Relaxed structures from a DFT study of the reaction SiHCl3* → SiCl3* + H* on Si-terminated tetragonal MoSi2(112) precovered with 12.1 O per nm²

They can include metastable forms and reference structures, such as a clean host or a free molecule. Learned potentials proposed many of the starting structures, and made any amorphous part.

A slab (Mo24O15Si60), relaxed in rev-vdW-DF2 with the first 48 atoms held:
99
Lattice="12.8556 0 0 -3.222 9.6417 0 0 0 25" pbc="T T F"
Si 3.178 3.18 6
Si 9.606 3.18 6
Si -0.039 6.394 6
Si 6.389 6.394 6
Si 3.172 9.608 6
Si 9.6 9.608 6
Si 5.609 2.397 6.673
Si 12.036 2.397 6.673
Si 2.392 5.611 6.673
Si 8.82 5.611 6.673
Si -0.825 8.825 6.673
Si 5.603 8.825 6.673
Mo 1.581 1.583 7.321
Mo 8.009 1.583 7.321
Mo 4.793 4.797 7.321
Mo 11.22 4.797 7.321
Mo 1.576 8.011 7.321
Mo 8.004 8.011 7.321
Si 3.982 0.769 7.968
Si 10.41 0.769 7.968
Si 0.765 3.983 7.968
Si 7.193 3.983 7.968
Si 3.977 7.197 7.968
Si 10.404 7.197 7.968
Si 3.196 3.199 8.641
Si 9.624 3.199 8.641
Si -0.02 6.413 8.641
Si 6.407 6.413 8.641
Si 3.191 9.627 8.641
Si 9.619 9.627 8.641
Mo 5.597 2.385 9.289
Mo 12.024 2.385 9.289
Mo 2.38 5.599 9.289
Mo 8.808 5.599 9.289
Mo -0.836 8.813 9.289
Mo 5.591 8.813 9.289
Si 1.57 1.571 9.937
Si 7.997 1.571 9.937
Si 4.781 4.785 9.937
Si 11.209 4.785 9.937
Si 1.564 7.999 9.937
Si 7.992 7.999 9.937
Si 4 0.787 10.609
Si 10.428 0.787 10.609
Si 0.784 4.001 10.609
Si 7.212 4.001 10.609
Si 3.995 7.215 10.609
Si 10.423 7.215 10.609
Mo 3.199 3.193 11.187
Mo 9.613 3.187 11.214
Mo -0.023 6.422 11.194
Mo 6.39 6.415 11.191
Mo 3.189 9.621 11.244
Mo 9.614 9.622 11.223
Si 5.571 8.805 11.946
Si 5.588 2.43 12.001
Si 12.012 2.375 12.025
Si 2.42 5.557 11.985
Si 8.779 5.615 11.997
Si -0.819 8.803 12.118
Si 1.688 1.675 12.524
Si -1.538 4.866 12.494
Si 4.866 4.909 12.53
Si 8.093 8.046 12.528
Si 1.634 8.085 12.528
Si 8.086 1.641 12.554
Mo 0.821 3.982 13.108
Mo 7.194 4.024 13.113
Mo 10.409 7.182 13.13
Mo 10.408 0.724 13.212
Mo 4.051 0.806 13.203
Mo 3.938 7.247 13.214
Si 6.152 0.557 14.428
Si 5.736 8.719 14.442
Si 10.071 2.71 14.597
Si 2.206 5.809 14.554
Si -2.852 9.064 14.552
O 12.25 0.786 14.669
O 9.076 4.036 14.728
O 0.499 5.521 14.698
O 4.03 8.972 14.789
Si -0.038 2.445 14.941
O 3.952 2.643 14.852
O 5.648 7.064 14.882
Si 5.606 3.202 14.976
Si 2.408 3.35 15.043
Si 6.595 5.624 15.018
Si 9.474 5.742 15.02
Si -0.874 6.499 15.005
Si -0.218 9.109 14.957
O 6.33 1.773 15.552
O 11.369 2.997 15.585
O -1.682 9.545 15.617
O 8.018 6.133 15.746
O 0.078 7.693 15.745
O 2.787 4.812 15.766
O 1.275 2.532 15.987
O 5.76 4.521 16
O 10.836 5.787 16.021
